Relaxed point defects in InGeF7 (P-1)

Each is one defect in a periodic cell, named by the atoms that it adds and removes. Nearby atoms may have rearranged, and its site needn't be the most stable one. Unless it was free, the lattice is the bulk crystal's, which may come from another functional.

Ge in place of one F atom (F111Ge17In16, charge +4, atomic moments summing to 0.9 μB), loosely relaxed in r2SCAN:
144
Lattice="0.0226 -11.0379 0.0021 10.4888 5.5194 -0.001 -0.0688 -1.8242 15.0506" pbc="T T T"
F 9.118 -4.261 0.127
F 3.965 -4.21 0.089
F 9.278 1.466 0.093
F 3.83 1.572 0.064
F 8.096 -0.334 1.534
F 7.639 2.743 1.493
F 2.385 -2.802 1.589
F 7.643 -2.781 1.553
F 2.938 -0.376 1.602
F 5.57 0.156 1.563
F 0.441 -10.802 1.685
F 2.35 -8.363 1.738
Ge 6.6 -6.85 1.71
F 2.892 -5.94 1.72
F 8.15 -5.912 1.703
F 0.387 -5.349 1.656
F 5.602 -5.34 1.686
Ge 1.372 -1.294 1.699
Ge 6.584 -1.33 1.654
F 5.146 -7.954 1.757
Ge 1.332 -6.88 1.805
F 5.153 -2.451 1.826
F 10.339 -2.428 1.803
F 10.39 3.154 1.78
In 3.869 -4.14 2.313
In 9.077 -4.101 2.321
In 3.94 1.412 2.302
In 9.183 1.455 2.254
F 7.443 1.368 3.417
F 6.612 -6.866 3.515
F 1.427 -1.316 3.514
F 6.723 -1.289 3.475
F 2.325 -9.924 3.612
F 1.346 -6.847 3.593
F 7.338 -4.257 3.588
F 2.145 -4.291 3.652
F 9.83 -5.117 3.941
F 3.957 -2.346 4.017
F 9.856 0.463 3.98
F 4.929 0.623 3.984
F 4.011 -7.972 4.11
F 4.71 -4.919 4.055
F 9.37 3.029 4.149
F 9.344 -2.561 4.17
In 1.083 -10.672 4.994
In 6.741 0.328 4.963
In 6.453 -5.198 5.171
In 1.079 -5.142 5.184
F 8.145 -6.385 5.641
F 2.887 -6.209 5.688
Ge 3.809 -2.386 5.749
F 2.901 -0.654 5.733
Ge 3.737 -7.773 5.843
F 8.176 -0.901 5.799
F 2.269 -8.806 5.852
Ge 9.199 -2.454 5.944
F 5.228 -1.101 5.908
F 7.672 2.068 5.943
Ge 9.147 3.182 5.905
F 0.175 -6.892 5.985
F 5.324 -6.909 6
F 7.695 -3.421 5.981
F 2.31 -3.249 5.975
F 0.173 -1.244 6.021
F 10.278 -3.918 6.212
F 4.969 -3.638 6.177
F 4.694 1.618 6.217
F 10.209 1.752 6.213
F 1.441 -5.154 7.447
F 6.692 -5.184 7.4
Ge 4.206 0.108 7.371
F 6.41 0.251 7.434
F 3.721 -1.862 7.576
F 3.598 -7.736 7.667
F 9.117 -2.207 7.723
F 8.962 3.494 7.667
F 2.318 -10.395 7.839
F 5.325 -9.253 8.892
F 0.187 -3.463 8.927
F 5.507 -3.43 8.907
F 0.072 -11.485 9.048
F 0.477 -9.049 8.995
F 7.974 1.629 8.998
F 5.029 -5.876 9.061
F 2.771 -3.84 9.15
Ge 1.259 -4.891 9.207
Ge 6.589 -4.897 9.172
F 8.111 -3.958 9.156
F 5.012 -0.579 9.173
F 10.262 -0.438 9.19
F 7.545 -0.976 9.344
Ge 6.63 0.553 9.276
F 2.235 -6.434 9.434
Ge 1.465 -10.435 9.53
F 7.497 -6.46 9.452
F 2.417 -0.93 9.623
In 4.001 -7.5 9.811
In 9.317 -2.187 9.931
In 9.275 3.47 9.886
F 2.869 -9.295 10.021
In 4.022 -2.331 10.11
F 6.349 -4.767 10.944
F 5.547 -7.991 11.032
F 1.143 -4.749 10.978
F 6.425 0.627 11.012
F 0.482 -2.216 11.115
F 1.053 -10.431 11.244
F 0.556 -7.869 11.19
F 5.799 -2.239 11.152
F 8.174 2.565 11.366
F 3.705 -6.138 11.525
F 8.334 -3.027 11.512
F 3.873 -0.539 11.549
F 9.07 -5.954 11.587
F 9.017 -0.528 11.566
F 3.082 -3.141 11.685
In 6.539 -8.739 12.74
In 1.244 -3.217 12.774
In 6.564 -3.237 12.774
In 1.069 -8.833 12.941
F 2.886 -9.89 13.138
F 5.174 -4.888 13.208
F 2.325 -7.162 13.312
F 7.422 -6.893 13.334
F 0.038 -4.937 13.259
Ge 3.817 -0.436 13.342
F 5.299 0.636 13.307
F 4.812 -7.535 13.373
Ge 3.79 -6.056 13.352
Ge 9.03 -6.061 13.387
F 2.232 -1.334 13.372
Ge 9.045 -0.465 13.359
F 8.044 1.039 13.431
F 9.908 3.416 13.415
F 0.058 -10.575 13.511
F 2.629 -4.701 13.503
F 8.084 -4.512 13.509
F 9.967 -2.025 13.52
F 4.787 -1.942 13.505
F 7.498 -1.408 13.48
F 6.36 -3.288 14.923
F 1.251 -8.791 15.05
F 6.441 -8.643 14.962
F 1.19 -3.15 14.953

Ge in place of one In atom (F112Ge17In15, charge +1), loosely relaxed in r2SCAN:
144
Lattice="0.0226 -11.0379 0.0021 10.4888 5.5194 -0.001 -0.0688 -1.8242 15.0506" pbc="T T T"
F 4.007 -4.158 0.091
F 9.286 -4.121 0.09
F 3.941 1.44 0.085
F 9.249 1.385 0.099
F 2.438 -2.797 1.525
F 2.943 -6.017 1.645
F 8.219 -5.933 1.601
F 0.391 -5.414 1.597
F 5.682 -5.329 1.592
F 8.167 -0.436 1.624
F 5.649 0.144 1.566
F 7.618 2.663 1.573
F 0.375 -10.868 1.741
F 5.142 -7.911 1.724
Ge 1.366 -6.925 1.745
Ge 6.644 -6.853 1.671
F 7.645 -2.888 1.65
Ge 1.346 -1.364 1.733
Ge 6.614 -1.391 1.699
F 10.377 3.037 1.718
F 2.318 -8.505 1.845
F 5.136 -2.462 1.762
F 10.369 -2.477 1.804
F 2.849 -0.296 1.799
In 3.89 -4.146 2.291
In 4.01 1.427 2.279
In 9.137 1.37 2.313
In 9.188 -4.172 2.373
F 6.678 -6.892 3.448
F 1.386 -6.868 3.533
F 2.179 -4.371 3.529
F 1.353 -1.489 3.49
F 6.628 -1.372 3.486
F 7.542 -4.457 3.648
F 7.407 1.143 3.591
F 4.82 -4.984 3.924
F 4.712 0.449 3.922
F 3.936 -2.472 4.049
F 10.013 0.487 3.962
F 3.914 -8.128 4.076
F 9.343 -2.636 4.086
F 9.248 3.014 4.078
F 1.925 -9.94 4.21
F 10.12 -5.219 4.155
In 1.23 -5.16 5.178
In 6.419 -5.117 5.241
In 6.399 0.384 5.209
Ge 0.993 -10.778 5.405
F 2.645 -0.815 5.541
F 8.183 -6.342 5.622
F 3.046 -6.228 5.576
F 8.15 -0.883 5.559
F 5.464 -6.929 5.752
Ge 9.15 -2.372 5.839
Ge 3.772 -2.326 5.812
Ge 9.042 3.131 5.84
Ge 3.883 -7.84 5.871
F 0.161 -6.892 5.877
F 2.301 -3.354 5.896
F 0.177 -1.292 5.917
F 5.232 -1.248 5.873
F 7.555 2.151 5.94
F 7.694 -3.418 5.96
F 10.292 -3.899 6.128
F 4.9 -3.73 6.115
F 4.872 1.7 6.136
F 10.17 1.763 6.129
F 2.351 -8.629 6.185
F 1.452 -10.731 7.239
F 1.436 -5.262 7.39
F 6.637 -5.269 7.42
F 6.708 0.228 7.395
F 3.952 -7.441 7.646
F 9.035 -2.128 7.602
F 3.632 -2.049 7.576
F 8.982 3.456 7.598
F 0.264 -9.062 8.84
F 5.505 -9.084 8.878
F 0.246 -3.53 8.869
F 5.536 -3.484 8.875
F 2.798 -9.476 8.987
F 10.335 -5.992 9.056
F 2.802 -3.968 9.087
F 8.079 -3.977 9.086
F 5.042 -0.5 9.125
F 10.271 -0.471 9.134
F 8.042 1.549 9.084
Ge 1.328 -10.472 9.175
Ge 1.304 -4.978 9.172
Ge 6.568 -4.952 9.206
Ge 6.555 0.527 9.175
F 5.03 -5.901 9.251
F 2.272 -0.947 9.34
F 2.258 -6.511 9.414
F 7.529 -6.495 9.417
F 7.52 -1.004 9.417
In 4.021 -7.696 9.806
In 3.994 -2.21 9.82
In 9.243 -2.192 9.839
In 9.236 3.328 9.829
F 1.184 -10.336 10.942
F 1.15 -4.799 10.951
F 6.464 -4.784 10.987
F 6.415 0.696 10.953
F 0.439 -7.835 11.064
F 5.697 -7.807 11.06
F 0.451 -2.261 11.051
F 5.663 -2.293 11.099
F 3.021 -8.515 11.39
F 8.286 2.521 11.448
F 3.032 -2.996 11.451
F 8.285 -2.978 11.46
F 3.792 -0.48 11.538
F 3.749 -5.991 11.567
F 9.061 -5.989 11.55
F 9.059 -0.475 11.572
In 1.32 -8.746 12.698
In 6.573 -8.746 12.68
In 1.302 -3.218 12.689
In 6.557 -3.227 12.708
F 0.084 -10.412 13.264
Ge 3.84 -6.005 13.345
Ge 9.113 -6 13.344
F 0.062 -4.872 13.311
F 5.28 -4.882 13.276
Ge 3.849 -0.476 13.325
F 5.312 0.617 13.278
F 2.846 -10.018 13.404
F 4.847 -7.505 13.407
F 7.569 -6.965 13.426
F 2.301 -1.433 13.411
Ge 9.107 -0.483 13.355
F 10.08 3.527 13.413
F 2.31 -7 13.465
F 2.769 -4.536 13.486
F 8.069 -4.521 13.451
F 4.843 -1.973 13.471
F 10.129 -1.978 13.458
F 7.572 -1.467 13.456
F 8.043 0.986 13.453
F 6.485 -8.739 14.933
F 1.28 -8.896 15.013
F 6.477 -3.296 14.959
F 1.22 -3.121 14.998

Ge in place of one In atom (F112Ge17In15, charge -1), relaxed in r2SCAN:
144
Lattice="0.0226 -11.0379 0.0021 10.4888 5.5194 -0.001 -0.0688 -1.8242 15.0506" pbc="T T T"
F 4.035 -4.099 0.094
F 9.27 -4.083 0.094
F 4.007 1.426 0.095
F 9.24 1.415 0.091
F 2.42 -8.327 1.546
F 2.398 -2.859 1.531
F 2.895 -0.401 1.546
F 0.375 -10.909 1.573
F 2.899 -5.883 1.573
F 8.144 -5.898 1.558
F 0.36 -5.362 1.595
F 5.608 -5.374 1.596
F 7.639 -2.833 1.552
F 8.136 -0.382 1.581
F 5.6 0.154 1.598
F 7.632 2.679 1.565
Ge 1.361 -6.862 1.689
Ge 6.608 -6.875 1.686
F 5.136 -2.46 1.743
Ge 1.351 -1.372 1.665
Ge 6.591 -1.352 1.686
F 10.377 3.04 1.735
F 5.155 -7.983 1.754
F 10.395 -2.449 1.765
In 9.137 -4.116 2.332
In 3.88 1.391 2.344
In 3.895 -4.124 2.364
In 9.125 1.392 2.358
F 1.431 -1.414 3.432
F 2.179 -9.888 3.505
F 1.445 -6.879 3.469
F 6.69 -6.895 3.462
F 6.655 -1.383 3.462
F 2.156 -4.366 3.577
F 7.404 -4.373 3.564
F 7.385 1.126 3.579
F 10.008 -5.076 3.9
F 10.024 0.426 3.94
F 4.799 -5.093 3.951
F 4.762 0.441 3.956
F 4.065 -8.049 4.066
F 4.085 -2.606 4.069
F 9.24 -2.536 4.069
F 9.24 2.928 4.062
Ge 1.191 -10.656 5.055
In 1.198 -5.149 5.228
In 6.471 -5.128 5.227
In 6.41 0.381 5.234
F 8.177 -6.376 5.594
F 2.991 -6.268 5.594
F 2.991 -0.893 5.588
F 8.168 -0.795 5.579
Ge 3.894 -7.848 5.85
F 2.39 -8.75 5.935
F 0.135 -6.871 5.895
F 5.438 -6.871 5.885
F 2.394 -3.408 5.939
F 7.523 -3.29 5.907
Ge 3.894 -2.388 5.855
Ge 9.085 -2.352 5.857
F 0.134 -1.472 5.896
F 5.448 -1.403 5.9
F 7.591 2.15 5.93
Ge 9.116 3.121 5.855
F 4.92 -3.854 6.18
F 10.017 -3.806 6.213
F 10.107 1.611 6.17
F 4.923 1.724 6.161
F 1.472 -5.293 7.443
F 6.735 -5.271 7.439
F 6.708 0.239 7.445
F 1.516 -10.786 7.51
F 3.794 -7.548 7.645
F 8.903 -2.014 7.641
F 8.927 3.399 7.647
F 3.751 -2.116 7.652
F 0.285 -9.025 8.925
F 5.567 -9.034 8.897
F 0.298 -3.522 8.89
F 5.554 -3.516 8.899
F 2.844 -4.02 9.139
F 8.096 -4.006 9.131
F 8.086 1.491 9.15
Ge 1.339 -10.497 9.218
F 2.862 -9.49 9.186
F 5.042 -5.958 9.189
F 10.279 -5.973 9.214
Ge 1.323 -4.989 9.208
Ge 6.58 -4.981 9.21
F 5.02 -0.446 9.177
F 10.272 -0.448 9.176
Ge 6.557 0.533 9.214
F 2.253 -6.533 9.478
F 7.503 -6.528 9.475
F 2.253 -1.012 9.535
F 7.478 -1.013 9.5
In 4.007 -7.726 9.82
In 3.989 -2.209 9.815
In 9.248 -2.209 9.809
In 9.237 3.309 9.81
F 1.183 -10.293 10.999
F 1.171 -4.796 10.985
F 6.431 -4.788 10.988
F 6.397 0.734 10.992
F 0.415 -7.769 11.108
F 5.672 -7.784 11.093
F 0.399 -2.291 11.099
F 5.648 -2.276 11.094
F 3.045 -8.45 11.494
F 3.025 -2.962 11.469
F 8.27 -2.95 11.46
F 8.256 2.573 11.459
F 3.785 -5.955 11.578
F 9.025 -5.958 11.579
F 3.779 -0.438 11.582
F 9.015 -0.439 11.573
In 1.312 -8.717 12.707
In 6.56 -8.721 12.706
In 1.302 -3.211 12.703
In 6.548 -3.202 12.703
F 0.067 -10.39 13.283
F 0.06 -4.889 13.278
F 5.315 -4.878 13.279
F 5.296 0.646 13.288
F 4.838 -7.491 13.438
Ge 3.852 -5.979 13.358
Ge 9.098 -5.976 13.355
F 4.824 -1.969 13.443
F 10.059 -1.977 13.442
F 7.525 -1.416 13.448
Ge 3.836 -0.459 13.357
Ge 9.082 -0.462 13.352
F 10.064 3.555 13.44
F 2.811 -10.014 13.477
F 2.299 -6.935 13.469
F 7.55 -6.943 13.466
F 2.814 -4.491 13.474
F 8.054 -4.49 13.471
F 2.289 -1.428 13.46
F 8.049 1.032 13.465
F 6.437 -8.764 14.94
F 1.183 -8.744 14.941
F 1.172 -3.256 14.919
F 6.429 -3.227 14.939

In in place of one F atom (F111Ge16In17, charge +2), loosely relaxed in r2SCAN:
144
Lattice="0.0226 -11.0379 0.0021 10.4888 5.5194 -0.001 -0.0688 -1.8242 15.0506" pbc="T T T"
F 9.432 -3.951 0.03
F 4.045 -4.014 0.083
F 9.169 1.395 0.102
F 3.882 1.4 0.174
F 2.862 -5.849 1.535
F 8.133 -5.803 1.51
F 7.664 -2.814 1.509
F 0.357 -10.899 1.583
F 2.425 -8.287 1.614
F 0.344 -5.351 1.62
F 5.58 -5.364 1.566
F 2.401 -2.814 1.563
F 8.134 -0.37 1.581
F 5.587 0.156 1.594
F 7.682 2.758 1.552
F 5.189 -7.984 1.724
Ge 6.618 -6.833 1.662
F 5.159 -2.456 1.724
Ge 1.351 -1.342 1.712
Ge 6.596 -1.34 1.681
F 2.888 -0.368 1.669
F 10.402 3.058 1.678
Ge 1.349 -6.838 1.757
F 10.405 -2.44 1.832
In 3.895 -4.11 2.35
In 9.132 -4.092 2.364
In 3.886 1.429 2.418
In 9.113 1.409 2.366
F 6.705 -6.847 3.44
F 1.444 -6.853 3.531
F 7.382 -4.324 3.548
F 1.369 -1.373 3.493
F 6.665 -1.376 3.458
F 7.354 1.17 3.546
F 2.133 -9.842 3.586
F 2.148 -4.365 3.557
F 4.762 -5.094 3.935
F 9.991 -5.077 3.954
F 4.027 -2.543 4.004
F 4.736 0.424 3.989
F 9.986 0.44 3.969
F 9.296 2.969 4.022
F 4.05 -8.061 4.075
F 9.277 -2.534 4.079
In 1.191 -10.672 5.192
In 1.197 -5.159 5.202
In 6.455 -5.154 5.179
In 6.43 0.371 5.211
F 8.179 -6.381 5.558
F 2.94 -6.341 5.609
F 2.903 -0.867 5.584
F 8.154 -0.828 5.592
Ge 3.882 -2.393 5.777
Ge 9.116 3.13 5.795
Ge 3.894 -7.876 5.861
F 0.131 -6.865 5.937
F 5.424 -6.883 5.872
F 2.388 -3.404 5.896
F 7.619 -3.384 5.923
Ge 9.105 -2.362 5.852
F 0.124 -1.358 5.903
F 5.394 -1.381 5.854
F 7.628 2.113 5.88
F 2.399 -8.878 5.95
F 4.941 -3.838 6.103
F 10.189 1.705 6.148
F 10.166 -3.809 6.156
F 4.921 1.714 6.174
F 1.481 -10.802 7.4
F 6.751 -5.331 7.424
F 1.459 -5.304 7.483
F 6.655 0.208 7.455
F 3.76 -7.536 7.636
F 3.756 -2.166 7.564
F 8.885 -2.061 7.63
F 8.901 3.365 7.579
F 0.272 -8.882 8.707
F 5.667 -3.517 8.828
F 5.555 -9.048 8.923
F 2.875 -9.441 9.038
F 0.328 -3.543 8.965
Ge 1.256 -10.333 9.09
F 10.219 -6.055 9.071
F 8.173 -4.118 9.146
F 8.08 1.429 9.136
F 5.025 -5.955 9.189
Ge 1.31 -5.048 9.24
Ge 6.609 -5.04 9.184
F 2.892 -4.16 9.22
Ge 6.519 0.5 9.222
F 4.988 -0.483 9.254
F 10.256 -0.495 9.266
F 2.369 -1.201 9.381
F 7.456 -6.615 9.488
F 7.438 -1.042 9.519
F 2.178 -6.613 9.561
In 4.051 -2.392 9.659
In 9.173 3.235 9.683
In 3.993 -7.735 9.813
In 9.179 -2.253 9.786
F 1.175 -4.795 11.04
F 6.447 -4.799 10.951
F 6.414 0.74 11.013
F 0.233 -8.38 11.144
F 5.6 -7.813 11.128
F 5.452 -2.383 11.164
F 0.379 -2.237 11.154
In 1.557 -11.495 11.337
F 2.837 -8.497 11.445
F 8.099 -2.834 11.416
F 2.788 -2.652 11.413
F 8.27 2.639 11.426
F 3.795 -5.977 11.589
F 9.159 -5.919 11.556
F 9.116 -0.436 11.606
F 3.716 -0.219 11.664
In 6.588 -8.681 12.703
In 6.533 -3.189 12.737
In 1.286 -3.372 12.795
In 1.315 -8.465 12.918
F 0.312 -10.464 13.032
Ge 9.125 -5.947 13.342
F 5.481 -4.972 13.272
F 2.176 -1.228 13.305
F 7.576 -6.865 13.439
Ge 3.944 -5.936 13.364
F 0.098 -4.965 13.406
F 8.222 -4.389 13.393
F 3.048 -4.333 13.367
F 7.437 -1.323 13.407
Ge 9.02 -0.44 13.38
F 5.371 0.65 13.383
F 8.119 1.123 13.439
F 10.103 3.575 13.432
F 2.868 -9.89 13.548
F 4.773 -7.53 13.458
F 2.271 -6.721 13.509
F 9.986 -1.981 13.452
F 4.713 -1.921 13.46
Ge 3.89 -0.346 13.477
F 6.477 -8.704 14.906
F 1.31 -3.164 14.922
F 6.442 -3.199 14.907
F 1.112 -8.774 14.987

In in place of one F atom (F111Ge16In17, charge +4), loosely relaxed in r2SCAN:
144
Lattice="0.0226 -11.0379 0.0021 10.4888 5.5194 -0.001 -0.0688 -1.8242 15.0506" pbc="T T T"
F 1.265 -6.956 0.002
F 9.394 1.397 0.011
F 3.938 -4.257 0.093
F 9.167 -4.224 0.102
F 3.99 1.49 0.067
F 7.602 -2.857 1.503
F 2.87 -0.421 1.541
F 8.084 -0.411 1.504
F 7.583 2.588 1.49
F 8.125 -6.003 1.557
F 5.603 -5.438 1.601
F 2.327 -2.898 1.559
Ge 6.54 -1.403 1.609
F 5.545 0.102 1.58
F 0.395 -10.898 1.688
F 2.321 -8.468 1.674
Ge 6.58 -6.953 1.664
F 2.873 -6.049 1.694
F 0.327 -5.459 1.726
F 5.107 -2.52 1.674
Ge 1.326 -1.394 1.666
F 5.111 -8.022 1.848
Ge 1.319 -6.975 1.81
F 10.34 -2.527 1.751
F 10.306 3.107 1.917
In 9.137 1.316 2.154
In 3.891 -4.234 2.293
In 9.033 -4.184 2.286
In 3.863 1.324 2.32
F 6.656 -1.363 3.402
F 6.725 -6.963 3.465
F 7.291 -4.377 3.517
F 1.503 -1.396 3.471
F 1.284 -6.918 3.587
F 2.233 -4.45 3.605
F 7.593 1.225 3.597
F 2.19 -9.94 3.68
F 9.733 -5.277 3.901
F 4.102 -2.607 3.92
F 4.728 -5.194 3.959
F 9.313 -2.643 4.02
F 4.86 0.565 3.985
F 10.102 1.124 4.021
F 3.927 -8.152 4.197
In 0.966 -10.908 4.971
In 6.437 -5.296 5.141
In 6.565 0.235 5.062
In 1.162 -5.156 5.2
F 10.404 3.634 5.312
F 8.276 -0.853 5.469
F 3.123 -0.828 5.478
F 8.175 -6.487 5.623
F 2.837 -6.421 5.692
Ge 3.978 -2.513 5.672
F 7.625 -3.414 5.842
F 2.379 -3.304 5.838
Ge 9.138 -2.448 5.796
F 5.489 -1.472 5.775
Ge 3.777 -7.933 5.941
F 0.148 -6.906 5.877
F 7.465 2.226 5.935
F 5.359 -7.048 5.977
F 4.928 -3.948 6.117
F 10.183 -3.89 6.096
F 2.37 -9.093 6.171
Ge 8.993 3.062 6.207
F 4.633 1.459 6.389
F 9.809 1.527 6.49
F 1.256 -0.231 6.974
F 6.638 0.327 7.289
F 6.743 -5.262 7.372
F 1.381 -5.109 7.382
F 3.831 -2.047 7.441
F 8.892 -2.069 7.546
In 3.252 0.077 7.475
F 3.613 -7.618 7.721
F 9.215 3.819 7.778
F 5.333 -8.975 8.83
F 5.545 -3.422 8.841
F 0.361 -8.538 8.867
F 0.151 -3.411 8.93
F 4.921 -0.334 8.927
F 7.928 1.793 8.915
F 2.58 -9.61 8.96
F 5.022 -5.858 9.05
Ge 6.576 -4.897 9.132
F 8.114 -3.956 9.068
F 2.747 -3.855 9.077
F 10.219 -0.394 9.139
Ge 6.513 0.727 9.065
Ge 1.226 -4.844 9.162
F 2.505 -1.015 9.191
F 0.029 -11.039 9.348
F 7.38 -0.845 9.302
F 2.198 -6.371 9.384
F 7.51 -6.443 9.458
In 9.023 -2.044 9.737
In 3.961 -7.442 9.874
Ge 1.072 -9.754 9.97
In 3.971 -2.237 9.952
In 9.305 3.557 9.973
F 6.343 0.779 10.833
F 6.349 -4.752 10.909
F 1.113 -4.718 10.939
F 2.325 -8.409 10.956
F 5.562 -7.853 11.066
F 5.68 -2.205 11.071
F 0.553 -2.149 11.079
F 10.442 -3.366 11.152
F 1.576 -10.664 11.365
F 8.085 -2.862 11.353
F 8.216 2.553 11.38
F 3.714 -6.024 11.542
F 3.852 -0.515 11.54
F 9.093 -0.528 11.466
F 9.075 -5.929 11.563
F 3.075 -3.084 11.578
In 6.545 -8.766 12.686
In 1.307 -3.186 12.735
In 6.5 -3.223 12.696
In 1.268 -8.864 12.973
F 0.068 -4.898 13.181
F 5.424 0.506 13.217
F 3.047 -9.879 13.335
F 2.293 -7.062 13.332
F 5.263 -4.942 13.254
F 10.145 -1.982 13.269
Ge 3.891 -0.479 13.335
Ge 9.114 -0.472 13.271
F 0.074 -10.533 13.44
F 4.78 -7.558 13.365
F 7.472 -6.941 13.368
Ge 3.82 -6.032 13.359
Ge 9.043 -6.032 13.372
F 8.085 -4.494 13.403
F 7.616 -1.464 13.446
F 2.288 -1.349 13.442
F 8.076 0.998 13.377
F 9.971 3.474 13.364
F 2.734 -4.604 13.514
F 4.796 -2.031 13.459
F 6.376 -8.823 14.917
F 1.074 -3.262 14.939
F 6.4 -3.264 14.873

In in place of one F atom (F111Ge16In17, charge +3, atomic moments summing to 0.8 μB), loosely relaxed in r2SCAN:
144
Lattice="0.0226 -11.0379 0.0021 10.4888 5.5194 -0.001 -0.0688 -1.8242 15.0506" pbc="T T T"
F 4.02 -3.966 0.044
F 9.483 -3.915 0.02
F 9.155 1.366 0.092
F 3.935 1.429 0.194
F 2.845 -5.81 1.499
F 8.113 -5.772 1.479
F 7.667 -2.804 1.491
F 0.339 -10.923 1.557
F 2.458 -8.249 1.582
F 0.329 -5.354 1.621
F 5.562 -5.362 1.561
F 2.419 -2.801 1.58
F 8.121 -0.363 1.594
F 2.868 -0.344 1.635
F 5.58 0.154 1.609
F 7.699 2.78 1.568
Ge 1.355 -6.827 1.744
Ge 6.62 -6.821 1.673
F 5.163 -2.465 1.729
Ge 1.351 -1.346 1.701
Ge 6.589 -1.34 1.69
F 10.414 3.039 1.689
F 5.202 -7.975 1.757
F 10.428 -2.448 1.836
In 3.898 -4.114 2.358
In 9.12 -4.074 2.353
In 3.895 1.443 2.422
In 9.108 1.406 2.379
F 2.108 -9.785 3.523
F 1.466 -6.837 3.52
F 6.72 -6.815 3.45
F 7.364 -4.298 3.543
F 1.378 -1.35 3.486
F 6.665 -1.372 3.469
F 2.144 -4.351 3.558
F 7.348 1.195 3.582
F 9.946 -5.099 3.922
F 4.746 -5.102 3.958
F 4.05 -2.555 4.01
F 4.721 0.428 4.002
F 9.974 0.432 3.983
F 9.278 2.953 4.035
F 4.059 -8.054 4.094
F 9.285 -2.527 4.078
In 1.187 -10.694 5.079
In 1.197 -5.168 5.188
In 6.455 -5.154 5.172
In 6.428 0.361 5.218
F 2.906 -0.873 5.543
F 8.175 -6.399 5.587
F 8.15 -0.841 5.628
F 2.915 -6.368 5.651
Ge 3.873 -2.395 5.777
F 0.143 -1.368 5.839
Ge 9.132 3.128 5.81
F 2.426 -8.933 5.949
Ge 3.896 -7.885 5.878
F 5.402 -6.858 5.923
F 2.388 -3.409 5.899
F 7.639 -3.393 5.93
Ge 9.12 -2.37 5.853
F 5.371 -1.376 5.897
F 0.139 -6.867 5.951
F 7.665 2.104 5.981
F 4.933 -3.823 6.144
F 10.195 -3.821 6.125
F 4.952 1.725 6.187
F 10.205 1.708 6.171
F 1.476 -10.9 7.28
F 6.792 -5.308 7.413
F 1.468 -5.279 7.5
F 6.612 0.188 7.47
F 3.663 -2.125 7.587
F 8.926 -2.093 7.648
F 9.047 3.471 7.621
F 3.729 -7.591 7.672
F 0.335 -8.913 8.659
F 5.702 -3.486 8.809
Ge 1.318 -10.358 8.916
F 5.509 -9.064 8.948
F 0.339 -3.526 8.993
F 2.862 -9.488 9.086
F 5.05 -5.935 9.141
F 8.052 1.435 9.103
Ge 1.313 -5.044 9.248
Ge 6.635 -5.02 9.163
F 2.897 -4.137 9.246
F 8.216 -4.121 9.15
Ge 6.495 0.493 9.226
F 10.358 -5.935 9.308
F 4.951 -0.491 9.277
F 10.262 -0.493 9.28
F 2.309 -0.938 9.399
F 7.492 -6.602 9.468
F 7.417 -1.048 9.517
F 2.182 -6.607 9.569
In 4.062 -2.389 9.626
In 9.138 3.19 9.698
In 4.024 -7.673 9.846
In 9.175 -2.246 9.801
F 6.453 -4.804 10.924
F 6.407 0.731 11.01
F 0.247 -8.486 11.096
F 5.647 -7.793 11.133
F 1.192 -4.793 11.052
F 5.381 -2.439 11.181
F 0.313 -2.269 11.171
F 2.691 -2.531 11.312
In 1.534 -11.587 11.433
F 2.852 -8.499 11.438
F 8.075 -2.842 11.412
F 8.251 2.618 11.444
F 3.823 -5.994 11.551
F 9.115 -5.948 11.58
F 9.112 -0.464 11.594
F 3.661 -0.205 11.682
In 6.576 -8.687 12.734
In 6.52 -3.197 12.748
In 1.253 -3.416 12.817
In 1.321 -8.457 12.905
F 0.356 -10.492 12.956
F 5.5 -5.001 13.242
F 3.085 -4.299 13.245
Ge 3.945 -5.933 13.337
Ge 9.099 -5.964 13.359
F 0.089 -5.016 13.401
F 8.229 -4.391 13.393
F 9.965 -2.017 13.404
F 2.203 -1.286 13.376
F 7.412 -1.332 13.392
Ge 9.002 -0.47 13.374
F 5.365 0.646 13.356
F 8.121 1.104 13.428
F 10.122 3.584 13.444
F 4.748 -7.538 13.452
F 7.571 -6.89 13.499
F 2.258 -6.687 13.455
F 4.72 -1.914 13.46
Ge 3.891 -0.346 13.501
F 2.85 -9.906 13.562
F 6.453 -8.733 14.916
F 1.306 -3.226 14.911
F 6.427 -3.201 14.91
F 1.093 -8.761 14.966
